Relaxed point defects in Ga3AsS3 (Pmn21)

Each is one defect in a periodic cell, named by the atoms that it adds and removes. Nearby atoms may have rearranged, and its site needn't be the most stable one. Unless it was free, the lattice is the bulk crystal's, which may come from another functional.

One S vacancy (As8Ga24S23, charge +2), relaxed in r2SCAN+rVV10:
55
Lattice="7.5431 6.4423 -6.2161 7.5431 -6.4423 -6.2161 -7.5431 6.4423 -6.2161" pbc="T T T"
S 7.542 5.336 -16.399
Ga 5.551 4.391 -15.614
Ga 9.533 4.392 -15.613
S 3.787 1.09 -13.336
S 11.299 1.092 -13.336
S 1.832 4.312 -13.265
S 5.657 4.305 -13.276
S 9.43 4.304 -13.274
S 3.77 7.535 -13.274
S 1.867 10.782 -13.288
Ga 1.835 2.117 -12.588
Ga 5.696 2.122 -12.514
Ga 9.39 2.122 -12.514
Ga 3.746 5.32 -12.456
Ga 1.824 8.606 -12.549
S 7.543 -1.087 -10.227
S -1.853 2.041 -10.226
S 1.858 2.036 -10.226
S 5.675 2.171 -10.17
S 9.41 2.17 -10.171
S 7.544 5.402 -10.25
S -1.964 8.643 -10.192
S 1.966 8.644 -10.192
As 3.823 -0.685 -10.054
As 11.263 -0.684 -10.056
As 3.745 5.69 -10.074
Ga 5.613 -2.121 -9.399
Ga 9.474 -2.12 -9.398
Ga 5.663 4.363 -9.417
Ga 9.424 4.361 -9.417
Ga 0.001 1.038 -9.252
Ga 7.543 1.071 -9.294
Ga -2.491 3.914 -9.234
Ga 2.491 3.911 -9.235
Ga 0.001 8.142 -9.229
S 3.775 1.093 -7.058
S -1.895 4.245 -7.076
S 1.897 4.244 -7.077
S 5.677 4.34 -7.072
As -0.001 7.208 -7.079
S 5.711 -2.131 -7.049
As 0 0.702 -6.897
As 7.543 0.742 -6.902
Ga 5.709 -4.326 -6.372
Ga 5.721 2.164 -6.332
Ga 3.797 -1.122 -6.24
Ga -1.829 2.08 -6.227
Ga 1.831 2.079 -6.227
Ga -3.778 5.368 -6.2
Ga 3.779 5.368 -6.202
As 3.796 -0.751 -3.858
S -1.916 2.128 -3.906
S 1.918 2.129 -3.906
Ga 0.001 1.114 -3.085
As 0 0.711 -0.733

One S vacancy (As8Ga24S23, charge -2), loosely relaxed in r2SCAN+rVV10:
55
Lattice="7.5431 6.4423 -6.2161 7.5431 -6.4423 -6.2161 -7.5431 6.4423 -6.2161" pbc="T T T"
S 7.606 5.519 -16.303
Ga 9.439 4.33 -15.627
Ga 5.7 4.384 -15.619
S 1.869 4.424 -13.434
S 3.78 1.121 -13.335
S 11.368 1.102 -13.297
S 5.674 4.311 -13.269
S 9.412 4.295 -13.27
S 1.863 10.753 -13.265
S 3.806 7.536 -13.221
Ga 5.734 2.11 -12.574
Ga 9.414 2.102 -12.541
Ga 1.847 8.569 -12.507
Ga 1.893 2.307 -12.36
Ga 3.733 5.316 -12.406
S 7.512 -1.091 -10.221
S 5.681 2.127 -10.207
S 9.439 2.156 -10.176
S -0.013 5.203 -10.242
S -1.778 8.612 -10.169
S 1.925 8.572 -10.166
As 3.717 -0.713 -10.065
As 11.382 -0.739 -10.1
S -1.892 2.144 -10.092
Ga 1.822 3.292 -10.095
S 7.453 5.386 -10.144
As 3.409 5.236 -10.014
Ga 9.522 -2.075 -9.478
Ga 5.569 -2.08 -9.372
Ga -1.971 4.335 -9.435
Ga 5.512 4.298 -9.389
Ga 9.417 4.34 -9.403
Ga 0.074 7.381 -9.375
Ga 7.549 1.085 -9.338
Ga 0.25 1.507 -9.154
S -1.915 4.331 -7.058
S 1.939 4.31 -7.063
S 5.722 4.317 -7.058
S 5.634 -2.117 -7.036
As 7.55 0.752 -6.965
S 3.748 1.133 -7.048
As 0.037 7.158 -6.978
As 7.612 -5.599 -6.896
As 0.008 0.791 -6.853
Ga 5.72 2.14 -6.299
Ga 5.74 -4.31 -6.217
Ga 3.742 -1.056 -6.208
Ga -1.813 2.17 -6.234
Ga 1.805 2.245 -6.208
Ga 3.767 5.303 -6.232
Ga -3.788 5.406 -6.229
S -1.951 2.165 -3.89
S 1.898 2.158 -3.881
As 3.715 -0.726 -3.837
Ga -0.024 1.157 -3.028

One S vacancy (As8Ga24S23, charge -1, atomic moments summing to 0.6 μB), relaxed in r2SCAN+rVV10:
55
Lattice="7.5431 6.4423 -6.2161 7.5431 -6.4423 -6.2161 -7.5431 6.4423 -6.2161" pbc="T T T"
S 7.604 5.512 -16.347
Ga 9.447 4.331 -15.617
Ga 5.675 4.388 -15.649
S 1.89 4.394 -13.366
S 3.745 1.145 -13.265
S 11.333 1.09 -13.323
S 5.696 4.314 -13.3
S 9.416 4.307 -13.263
S 3.811 7.55 -13.26
S 1.862 10.752 -13.263
Ga 5.735 2.115 -12.567
Ga 9.393 2.116 -12.534
Ga 3.782 5.341 -12.453
Ga 1.85 8.567 -12.509
Ga 1.867 2.297 -12.273
S 7.519 -1.101 -10.206
S 5.681 2.133 -10.205
S 9.445 2.157 -10.176
S -0.015 5.226 -10.211
S -1.791 8.618 -10.175
S 1.93 8.578 -10.165
As 11.332 -0.76 -10.146
As 3.727 -0.719 -10.051
S -1.909 2.134 -10.11
As 3.501 5.346 -10.076
S 7.481 5.4 -10.148
Ga 1.779 3.561 -9.761
Ga 5.571 -2.098 -9.373
Ga 9.499 -2.103 -9.439
Ga -1.979 4.323 -9.411
Ga 5.546 4.307 -9.414
Ga 9.433 4.338 -9.398
Ga 0.067 7.431 -9.356
Ga 7.554 1.088 -9.335
Ga 0.193 1.43 -9.255
S 1.928 4.208 -7.201
S 3.769 1.113 -7.05
S 5.708 4.326 -7.079
S 5.648 -2.139 -7.035
As 7.554 0.748 -6.962
S -1.91 4.333 -7.046
As 0.03 7.153 -6.969
As 7.606 -5.614 -6.859
As 0.006 0.777 -6.921
Ga 5.734 2.146 -6.304
Ga 3.739 5.288 -6.295
Ga 5.702 -4.328 -6.238
Ga 3.764 -1.075 -6.197
Ga -1.806 2.166 -6.245
Ga 1.819 2.162 -6.224
Ga -3.794 5.394 -6.211
S -1.934 2.145 -3.9
S 1.906 2.146 -3.898
As 3.731 -0.725 -3.827
Ga -0.003 1.154 -3.018

One As vacancy (As7Ga24S24, charge -3), relaxed in r2SCAN+rVV10:
55
Lattice="7.5431 6.4423 -6.2161 7.5431 -6.4423 -6.2161 -7.5431 6.4423 -6.2161" pbc="T T T"
S 7.544 5.35 -16.315
Ga 5.617 4.319 -15.64
Ga 9.469 4.317 -15.639
S 3.672 7.484 -13.391
S 3.797 1.09 -13.294
S 11.291 1.099 -13.297
S 5.644 4.359 -13.278
S 9.437 4.358 -13.277
S 1.914 10.752 -13.287
As 7.541 0.791 -13.182
S 1.844 4.308 -13.25
Ga 1.839 2.134 -12.461
Ga 5.7 2.166 -12.533
Ga 9.383 2.165 -12.532
Ga 3.712 5.404 -12.453
Ga 1.865 8.561 -12.534
S 7.544 -1.064 -10.168
S -1.923 2.184 -10.19
S 1.921 2.185 -10.188
S 5.656 2.17 -10.185
S 9.426 2.17 -10.186
S -0.001 5.371 -10.2
S 7.544 5.424 -10.174
S -1.908 8.574 -10.17
S 1.905 8.572 -10.171
As 3.784 -0.782 -10.102
As 11.302 -0.779 -10.102
As 3.777 5.731 -10.083
Ga 5.609 -2.154 -9.371
Ga 9.479 -2.155 -9.373
Ga -1.965 4.31 -9.401
Ga 1.965 4.313 -9.402
Ga 5.607 4.356 -9.424
Ga 9.479 4.355 -9.421
Ga 7.541 1.117 -9.319
Ga -0.001 7.531 -9.349
Ga -0.002 1.134 -8.818
S 3.841 1.047 -7.164
S -1.837 4.211 -7.104
S 1.845 4.231 -7.103
S 5.631 4.31 -7.074
S 5.697 -2.124 -7.032
As 7.534 0.814 -6.953
As 7.54 -5.693 -6.888
Ga -1.434 1.738 -6.439
Ga 1.414 1.778 -6.433
Ga 5.66 2.118 -6.32
Ga -3.66 5.279 -6.255
Ga 3.67 5.293 -6.257
Ga 5.705 -4.299 -6.246
Ga 3.823 -1.038 -6.233
As 3.766 -0.714 -3.864
S -1.896 2.157 -3.858
S 1.9 2.154 -3.858
Ga 0 1.205 -3.012

One As vacancy (As7Ga24S24, charge -1), loosely relaxed in r2SCAN+rVV10:
55
Lattice="7.5431 6.4423 -6.2161 7.5431 -6.4423 -6.2161 -7.5431 6.4423 -6.2161" pbc="T T T"
S 7.606 5.427 -16.26
Ga 5.628 4.349 -15.632
Ga 9.512 4.288 -15.585
S 1.912 4.312 -13.383
S 3.811 1.112 -13.34
S 5.712 4.361 -13.283
S 3.938 7.589 -13.271
S 11.34 1.07 -13.222
S 9.411 4.326 -13.241
S 1.863 10.751 -13.246
Ga 1.876 2.168 -12.562
Ga 9.396 2.14 -12.498
Ga 5.739 2.153 -12.539
Ga 3.788 5.386 -12.48
Ga 1.915 8.558 -12.53
S 2.103 2.231 -10.283
S 7.526 -1.116 -10.184
S 5.673 2.113 -10.194
S -0.053 5.362 -10.219
S 7.5 5.369 -10.184
S -1.876 8.615 -10.182
S 1.907 8.567 -10.166
As 11.268 -0.816 -10.119
S 9.459 2.154 -10.15
As 3.776 5.722 -10.101
As 3.774 -0.746 -10.033
S -1.661 2.083 -10.013
Ga 9.466 -2.262 -9.526
Ga 1.918 4.366 -9.476
Ga 5.564 4.288 -9.431
Ga 9.448 4.34 -9.384
Ga 5.601 -2.118 -9.309
Ga 7.57 1.083 -9.327
Ga -1.956 4.259 -9.344
Ga -0.004 7.535 -9.339
Ga 0.413 1.139 -9.058
S 1.745 4.226 -7.172
S 3.655 1.072 -7.056
S 5.604 4.259 -7.091
S 5.655 -2.172 -6.965
As 7.569 0.758 -6.959
S -1.895 4.336 -7.013
As 0.025 7.204 -6.962
As 7.595 -5.696 -6.923
Ga 0.935 2.015 -6.659
Ga 5.615 2.055 -6.342
Ga 3.673 5.232 -6.261
Ga 5.765 -4.359 -6.155
Ga 3.769 -1.044 -6.193
Ga -3.772 5.371 -6.199
Ga -1.573 2.168 -6.102
S 1.709 2.053 -4.228
As 3.777 -0.779 -3.812
S -2.01 2.145 -3.787
Ga -0.047 1.127 -3.065

One As vacancy (As7Ga24S24, charge -2, atomic moments summing to 0.7 μB), loosely relaxed in r2SCAN+rVV10:
55
Lattice="7.5431 6.4423 -6.2161 7.5431 -6.4423 -6.2161 -7.5431 6.4423 -6.2161" pbc="T T T"
S 7.571 5.383 -16.308
Ga 5.619 4.336 -15.643
Ga 9.487 4.305 -15.61
S 11.292 1.048 -13.256
S 3.783 1.125 -13.33
S 1.89 4.345 -13.301
S 9.432 4.345 -13.259
S 5.7 4.357 -13.285
S 3.904 7.562 -13.282
S 1.871 10.749 -13.273
Ga 1.841 2.179 -12.527
Ga 5.714 2.156 -12.539
Ga 9.386 2.155 -12.52
Ga 3.786 5.396 -12.455
Ga 1.936 8.559 -12.537
S 2.036 2.211 -10.259
S 7.533 -1.094 -10.178
S 5.674 2.139 -10.19
S 9.45 2.166 -10.172
S -0.033 5.357 -10.213
S 7.51 5.394 -10.179
S -1.884 8.594 -10.177
S 1.908 8.571 -10.17
As 11.272 -0.808 -10.114
As 3.765 -0.746 -10.063
S -1.77 2.113 -10.092
As 3.775 5.722 -10.081
Ga 9.469 -2.218 -9.429
Ga -1.967 4.273 -9.373
Ga 1.932 4.336 -9.436
Ga 5.58 4.316 -9.415
Ga 9.461 4.355 -9.412
Ga 5.597 -2.118 -9.342
Ga 7.567 1.097 -9.329
Ga -0.001 7.527 -9.348
Ga 0.255 1.135 -9.003
S 3.803 1.056 -7.113
S 1.752 4.164 -7.144
S -1.896 4.328 -7.05
S 5.6 4.283 -7.074
S 5.675 -2.173 -7.001
As 7.597 0.785 -6.963
As 0.011 7.216 -6.966
As 7.564 -5.691 -6.903
Ga 1.105 1.803 -6.591
Ga 5.679 2.082 -6.331
Ga 3.624 5.212 -6.257
Ga 5.706 -4.356 -6.199
Ga 3.812 -1.035 -6.218
Ga -1.486 2.097 -6.179
Ga -3.758 5.362 -6.228
S 1.774 2.113 -4.037
As 3.777 -0.749 -3.842
S -1.983 2.154 -3.807
Ga -0.034 1.161 -3.032

One Ga vacancy (As8Ga23S24, charge -3), relaxed in r2SCAN+rVV10:
55
Lattice="7.5431 6.4423 -6.2161 7.5431 -6.4423 -6.2161 -7.5431 6.4423 -6.2161" pbc="T T T"
S 7.568 5.345 -16.421
Ga 5.632 4.315 -15.643
Ga 9.481 4.328 -15.601
S 3.724 1.101 -13.285
S 11.307 1.088 -13.277
S 1.932 4.319 -13.275
S 5.726 4.301 -13.287
S 9.456 4.317 -13.262
S 3.771 7.581 -13.278
S 1.871 10.752 -13.275
Ga 5.691 2.121 -12.54
Ga 9.382 2.136 -12.518
Ga 1.788 2.163 -12.466
Ga 3.834 5.376 -12.456
Ga 1.837 8.571 -12.507
S 7.568 -1.101 -10.161
S 5.662 2.13 -10.176
S 9.431 2.149 -10.167
S -1.941 2.159 -10.165
S 1.818 2.157 -10.162
S 0.014 5.347 -10.188
S 7.541 5.365 -10.15
S -1.877 8.569 -10.172
S 1.898 8.584 -10.153
As 11.305 -0.814 -10.101
As 3.774 -0.743 -10.062
As 3.795 5.655 -10.086
Ga 9.522 -2.275 -9.419
Ga 5.617 -2.128 -9.403
Ga -1.942 4.331 -9.4
Ga 5.62 4.304 -9.375
Ga 9.485 4.338 -9.412
Ga 7.547 1.074 -9.312
Ga 1.97 4.313 -9.294
Ga -0.004 7.521 -9.324
Ga -0.082 1.095 -9.183
S 5.682 -2.147 -7.058
S 3.779 1.084 -7.119
S 1.875 4.22 -7.073
S -1.889 4.33 -7.057
S 5.678 4.28 -7.048
As 7.514 -5.665 -6.942
As 0.063 0.791 -6.897
As 7.556 0.765 -6.946
As 0.004 7.183 -6.947
Ga 5.63 2.052 -6.355
Ga 5.683 -4.307 -6.276
Ga 3.814 -0.975 -6.252
Ga -1.726 2.107 -6.3
Ga 3.672 5.252 -6.273
Ga -3.776 5.354 -6.217
S 1.815 2.121 -4.025
As 3.777 -0.733 -3.853
S -1.938 2.148 -3.934
Ga 0.037 1.183 -3.088

One Ga vacancy (As8Ga23S24, charge -1), loosely relaxed in r2SCAN+rVV10:
55
Lattice="7.5431 6.4423 -6.2161 7.5431 -6.4423 -6.2161 -7.5431 6.4423 -6.2161" pbc="T T T"
S 7.515 5.464 -16.195
Ga 5.549 4.316 -15.604
Ga 9.472 4.34 -15.575
S 3.76 1.116 -13.323
S 5.694 4.312 -13.257
S 4.001 7.533 -13.273
S 1.836 10.724 -13.292
S 11.228 0.917 -13.249
S 1.871 4.345 -13.219
S 9.43 4.334 -13.239
Ga 1.797 2.146 -12.568
Ga 5.711 2.103 -12.518
Ga 9.378 2.136 -12.521
Ga 1.985 8.554 -12.542
Ga 3.801 5.346 -12.39
S 1.973 2.148 -10.264
S 7.507 -1.11 -10.155
S 5.661 2.129 -10.181
S 9.441 2.15 -10.177
S -0.066 5.363 -10.25
S 7.482 5.378 -10.202
S -1.868 8.596 -10.176
S 1.903 8.615 -10.172
As 11.201 -0.832 -10.095
As 3.751 -0.737 -10.062
S -1.878 2.124 -10.124
As 3.723 5.693 -10.016
Ga 1.855 4.285 -9.468
Ga 5.566 -2.147 -9.372
Ga -2.009 4.33 -9.427
Ga 5.57 4.306 -9.402
Ga 9.436 4.341 -9.441
Ga 9.415 -2.24 -9.34
Ga 7.557 1.083 -9.319
Ga 0.007 7.539 -9.347
Ga 0.096 1.254 -9.245
S 3.972 0.983 -7.215
S 1.477 3.928 -7.19
S 5.536 4.228 -7.061
S -1.953 4.389 -7.08
S 5.635 -2.304 -7.041
As 7.678 0.749 -6.959
As 0.022 7.184 -6.973
As 0.726 1.692 -6.882
Ga 5.654 -4.479 -6.267
Ga 5.75 2.018 -6.33
Ga 3.836 -1.035 -6.247
Ga -1.617 2.263 -6.243
Ga 3.54 5.035 -6.203
Ga -3.846 5.371 -6.217
As 3.726 -0.719 -3.871
S -1.924 2.124 -3.937
S 1.835 2.129 -3.919
Ga 0.023 1.141 -3.057
As 0.004 0.675 -0.71

One Ga vacancy (As8Ga23S24, charge -2, atomic moments summing to 0.5 μB), loosely relaxed in r2SCAN+rVV10:
55
Lattice="7.5431 6.4423 -6.2161 7.5431 -6.4423 -6.2161 -7.5431 6.4423 -6.2161" pbc="T T T"
S 7.531 5.367 -16.338
Ga 5.565 4.305 -15.644
Ga 9.483 4.327 -15.593
S 3.777 1.114 -13.272
S 11.294 1.068 -13.278
S 1.886 4.309 -13.265
S 9.452 4.334 -13.258
S 5.698 4.359 -13.285
S 3.823 7.542 -13.295
S 1.877 10.76 -13.288
As 7.549 0.772 -13.169
Ga 1.799 2.143 -12.496
Ga 9.392 2.145 -12.523
Ga 5.727 2.163 -12.516
Ga 1.881 8.589 -12.511
Ga 3.776 5.346 -12.427
S 7.532 -1.102 -10.177
S 5.658 2.145 -10.178
S 9.43 2.146 -10.172
S 1.876 2.169 -10.183
S -0.007 5.347 -10.203
S 7.515 5.368 -10.178
S -1.879 8.575 -10.181
S 1.891 8.592 -10.158
As 11.247 -0.825 -10.124
As 3.762 -0.742 -10.066
S -1.917 2.133 -10.143
As 3.768 5.675 -10.07
Ga 9.465 -2.273 -9.417
Ga 5.597 -2.126 -9.39
Ga -1.953 4.324 -9.405
Ga 5.594 4.313 -9.373
Ga 9.464 4.338 -9.434
Ga -0.003 1.128 -9.268
Ga 7.543 1.075 -9.321
Ga 1.944 4.327 -9.307
Ga -0.008 7.522 -9.328
S 3.847 1.042 -7.162
S 5.687 -2.198 -7.051
S 1.803 4.161 -7.089
S -1.885 4.309 -7.062
As 7.603 0.781 -6.95
S 5.647 4.275 -7.048
As 0.275 1.025 -6.884
Ga 5.659 2.047 -6.352
Ga 5.687 -4.36 -6.271
Ga 3.844 -0.992 -6.25
Ga -1.765 2.122 -6.265
Ga 3.616 5.201 -6.284
Ga -3.765 5.343 -6.213
S 1.832 2.097 -3.961
As 3.768 -0.74 -3.857
S -1.929 2.137 -3.922
Ga 0.035 1.156 -3.059
As -0.016 0.725 -0.703

One interstitial S atom (As8Ga24S25, charge -2), loosely relaxed in r2SCAN+rVV10:
57
Lattice="7.5431 6.4423 -6.2161 7.5431 -6.4423 -6.2161 -7.5431 6.4423 -6.2161" pbc="T T T"
S 7.513 5.448 -16.43
Ga 5.613 4.355 -15.7
Ga 9.469 4.416 -15.678
S 1.813 4.332 -13.403
S 5.728 4.331 -13.412
S 11.311 1.148 -13.297
S 9.392 4.33 -13.338
S 1.866 10.679 -13.272
S 3.771 7.443 -13.195
As 7.482 0.798 -13.131
Ga 5.489 2.08 -12.754
Ga 2.046 2.082 -12.732
Ga 9.341 2.171 -12.477
Ga 1.902 8.516 -12.446
Ga 3.773 4.968 -12.295
S 3.777 2.553 -11.398
S 7.576 -0.993 -10.213
As 3.773 -0.65 -10.161
S -1.889 8.613 -10.204
As 11.314 -0.711 -10.074
S -2.093 2.189 -10.149
S 9.635 2.189 -10.149
S -0.007 5.404 -10.127
S 7.551 5.407 -10.126
S 1.903 8.648 -10.109
As 3.772 5.708 -9.974
S 1.48 2.184 -9.942
S 6.062 2.187 -9.932
Ga 9.473 -2.086 -9.476
Ga 5.62 -2.027 -9.463
Ga -1.958 4.361 -9.398
Ga 9.5 4.361 -9.396
Ga 1.905 4.3 -9.301
Ga 5.641 4.303 -9.299
Ga -0.008 7.593 -9.29
Ga -0.275 1.121 -9.143
Ga 7.817 1.122 -9.14
S -3.78 7.172 -7.692
S 5.692 -2.113 -7.123
S 3.771 1.117 -7.128
S -1.868 4.239 -7.058
S 1.851 4.353 -6.966
S 5.688 4.355 -6.964
As 7.599 -5.642 -6.915
As -0.069 0.691 -6.808
As 7.61 0.688 -6.806
Ga 5.741 -4.272 -6.261
Ga 3.771 -1.141 -6.3
Ga 1.809 2.124 -6.342
Ga 5.733 2.125 -6.343
Ga -3.773 5.353 -6.322
Ga -1.904 2.077 -6.231
Ga 3.769 5.397 -6.207
As 3.771 -0.721 -3.968
S 1.89 2.174 -3.988
S -1.902 2.206 -3.894
Ga 0.01 1.153 -3.073

One interstitial As atom (As9Ga24S24, charge +1), loosely relaxed in r2SCAN+rVV10:
57
Lattice="7.5431 6.4423 -6.2161 7.5431 -6.4423 -6.2161 -7.5431 6.4423 -6.2161" pbc="T T T"
Ga 9.597 4 -15.602
Ga 5.45 4.129 -15.576
S 3.731 1.126 -13.275
S 11.292 1.119 -13.295
S 5.691 4.287 -13.273
S 9.403 4.281 -13.301
S 1.909 4.46 -13.292
S 3.823 7.574 -13.323
S 1.9 10.677 -13.31
Ga 5.707 2.117 -12.491
Ga 9.331 2.123 -12.495
Ga 1.859 8.511 -12.494
Ga 1.958 2.364 -12.442
Ga 3.845 5.42 -12.417
As 0.798 -0.101 -11.159
S -0.044 10.844 -10.493
S 7.539 -1.066 -10.205
S 5.63 2.09 -10.155
S 9.457 2.077 -10.172
S 7.555 5.291 -10.174
S -0.02 5.379 -10.198
S 2.016 8.288 -10.152
S -1.985 2.27 -10.115
S 2.093 2.456 -10.129
S -2.026 8.392 -10.142
As 3.698 -0.827 -10.034
As 11.364 -0.735 -10.046
As 3.906 5.814 -10.045
Ga 5.631 -2.096 -9.375
Ga 9.476 -2.07 -9.427
Ga 0.067 1.439 -9.437
Ga 9.519 4.241 -9.42
Ga 5.577 4.262 -9.389
Ga -1.983 4.442 -9.369
Ga 1.988 4.576 -9.353
Ga 7.54 1.102 -9.307
Ga -0.029 7.53 -9.33
As 0.019 0.802 -7.106
S 3.768 1.141 -7.117
S 5.671 4.329 -7.052
S 5.658 -2.06 -7.024
S -1.879 4.372 -7.034
S 1.871 4.379 -7.021
As -0.021 7.188 -6.962
As 7.51 -5.344 -6.916
As 7.526 0.758 -6.943
Ga 5.708 2.144 -6.262
Ga -1.791 2.174 -6.317
Ga 1.836 2.163 -6.333
Ga 5.533 -4.179 -6.196
Ga 3.726 -1.031 -6.227
Ga -3.814 5.354 -6.198
Ga 3.786 5.366 -6.197
S 1.902 2.17 -3.958
S -1.837 2.165 -3.945
As 3.687 -0.695 -3.848
Ga 0.039 1.013 -3.201

One interstitial As atom (As9Ga24S24, charge +3), loosely relaxed in r2SCAN+rVV10:
57
Lattice="7.5431 6.4423 -6.2161 7.5431 -6.4423 -6.2161 -7.5431 6.4423 -6.2161" pbc="T T T"
S 7.544 5.357 -16.451
Ga 5.624 4.357 -15.597
Ga 9.461 4.355 -15.595
S 2.248 4.258 -13.355
S 3.78 1.079 -13.333
S 11.306 1.086 -13.336
S 5.82 4.283 -13.261
S 9.271 4.284 -13.259
S 3.814 7.538 -13.33
S 1.795 10.694 -13.229
Ga 1.894 2.087 -12.498
Ga 5.715 2.099 -12.495
Ga 9.37 2.1 -12.494
Ga 4.038 5.418 -12.367
Ga 1.981 8.553 -12.404
S -1.904 2.129 -10.174
S 1.899 2.129 -10.178
S 7.54 5.345 -10.189
S 7.545 -1.161 -10.12
As 3.736 -0.7 -10.077
As 11.348 -0.699 -10.082
S 5.633 2.108 -10.138
S 9.449 2.11 -10.136
S -0.009 5.41 -10.087
S -1.95 8.582 -10.103
S 1.943 8.58 -10.103
As 3.833 5.723 -10.011
Ga 5.524 -2.153 -9.541
Ga 9.569 -2.158 -9.539
Ga 7.541 1.037 -9.444
Ga -2.089 4.254 -9.378
Ga 2.08 4.254 -9.384
Ga 5.644 4.295 -9.363
Ga 9.435 4.296 -9.359
Ga -0.002 1.082 -9.33
Ga -0.004 7.704 -9.253
S 5.3 -2.172 -7.124
S 3.725 1.101 -7.115
S -1.903 4.332 -7.071
S 1.903 4.335 -7.077
As 7.541 -5.597 -6.989
As -0.002 0.752 -6.965
As 7.538 0.904 -6.979
S 5.748 4.256 -7.017
As 0 7.14 -6.937
Ga 5.649 -4.354 -6.277
Ga -1.798 2.164 -6.322
Ga 1.792 2.168 -6.324
As 7.535 -1.454 -6.249
Ga 5.557 2.117 -6.188
Ga -3.829 5.343 -6.224
Ga 3.83 5.347 -6.228
Ga 3.498 -1.01 -6.142
S -1.921 2.112 -3.985
S 1.917 2.11 -3.99
As 3.703 -0.716 -3.786
Ga -0.002 1.109 -3.149

One interstitial As atom (As9Ga24S24, charge -1), loosely relaxed in r2SCAN+rVV10:
57
Lattice="7.5431 6.4423 -6.2161 7.5431 -6.4423 -6.2161 -7.5431 6.4423 -6.2161" pbc="T T T"
S 7.509 5.321 -16.376
Ga 5.536 4.373 -15.587
Ga 9.525 4.492 -15.581
S 3.756 1.051 -13.331
S 11.306 1.065 -13.301
S 5.625 4.321 -13.253
S 1.874 10.759 -13.261
S 1.865 4.21 -13.242
S 9.414 4.324 -13.246
S 3.727 7.489 -13.219
Ga 5.68 2.128 -12.566
Ga 9.372 2.123 -12.555
Ga 1.806 8.596 -12.472
Ga 1.826 2.035 -12.419
Ga 3.7 5.299 -12.347
S 0.601 6.273 -10.777
As -0.052 4.202 -10.486
S 7.532 -1.14 -10.166
S 5.61 2.156 -10.242
S 9.447 2.156 -10.226
S 7.539 5.316 -10.174
S 2.075 1.692 -10.12
S -2.045 1.817 -10.08
S -1.935 8.662 -10.147
S 2.017 8.819 -10.141
As 3.899 -0.705 -10.014
As 11.212 -0.75 -10.025
As 3.668 5.566 -9.971
Ga 5.608 -2.221 -9.379
Ga 9.447 -2.196 -9.374
Ga 7.512 1.168 -9.424
Ga 5.59 4.309 -9.39
Ga 9.472 4.312 -9.387
Ga -0.002 1.035 -9.298
Ga 2.013 3.932 -9.305
Ga -2.077 4.083 -9.287
Ga 0.065 7.83 -9.312
As 7.529 0.814 -7.086
S 5.649 -2.204 -7.021
S 3.767 1.055 -7.009
S -1.92 4.224 -6.968
S 1.882 4.225 -6.983
S 5.652 4.295 -7.029
As -0.02 7.205 -7.027
As -0.009 0.725 -6.921
Ga 5.709 2.129 -6.271
Ga 5.698 -4.372 -6.185
Ga 3.787 -1.143 -6.157
Ga -1.862 2.05 -6.219
Ga 1.823 2.071 -6.204
Ga -3.774 5.345 -6.162
Ga 3.75 5.331 -6.178
S -1.908 2.023 -3.885
S 1.898 2.049 -3.88
As 3.796 -0.806 -3.787
Ga -0.002 1.026 -3.04
As -0.025 0.696 -0.675

One interstitial As atom (As9Ga24S24, charge -3), loosely relaxed in r2SCAN+rVV10:
57
Lattice="7.5431 6.4423 -6.2161 7.5431 -6.4423 -6.2161 -7.5431 6.4423 -6.2161" pbc="T T T"
S 7.432 5.399 -16.422
Ga 9.449 4.536 -15.655
Ga 5.576 4.231 -15.642
S 11.283 1.025 -13.373
S 3.747 1.099 -13.343
S 1.913 4.27 -13.296
S 5.612 4.268 -13.341
S 9.403 4.335 -13.306
S 3.739 7.586 -13.296
S 1.865 10.783 -13.296
Ga 1.761 2.101 -12.584
Ga 5.744 2.109 -12.619
Ga 9.366 2.125 -12.581
Ga 1.819 8.624 -12.46
Ga 3.763 5.454 -12.276
S -0.397 5.369 -10.469
S 1.673 1.927 -10.263
S 5.819 2.005 -10.281
S 7.626 5.382 -10.321
S 7.626 -1.039 -10.181
S -2.088 2.159 -10.219
S 9.559 2.2 -10.231
As 2.317 5.856 -10.242
As 4.856 5.964 -10.194
S 1.882 8.838 -10.162
As 11.302 -0.794 -10.059
As 3.777 -0.553 -10.087
S -1.805 8.526 -10.135
Ga 9.433 4.406 -9.461
Ga 9.494 -2.185 -9.39
Ga 5.618 -1.944 -9.435
Ga -2.061 4.347 -9.419
Ga 0.182 7.296 -9.4
Ga -0.24 1.113 -9.339
Ga 7.718 1.145 -9.345
Ga 2.547 3.755 -9.171
Ga 4.883 3.798 -9.192
S 5.616 -2.122 -7.089
S 3.752 1.063 -7.064
S -1.913 4.325 -7.074
As -0.088 0.739 -6.969
As 7.585 0.763 -6.981
S 1.794 4.223 -6.981
S 5.657 4.231 -7.017
As 0.028 7.137 -7.013
Ga 5.65 -4.318 -6.354
Ga -1.874 2.156 -6.26
Ga 3.741 -1.109 -6.166
Ga 1.791 2.063 -6.238
Ga 5.713 2.073 -6.225
Ga 3.73 5.273 -6.196
Ga -3.799 5.377 -6.221
S 1.872 2.101 -3.921
S -1.858 2.349 -3.945
As 3.712 -0.698 -3.827
Ga -0.065 0.996 -3.174
As -0.078 0.729 -0.797
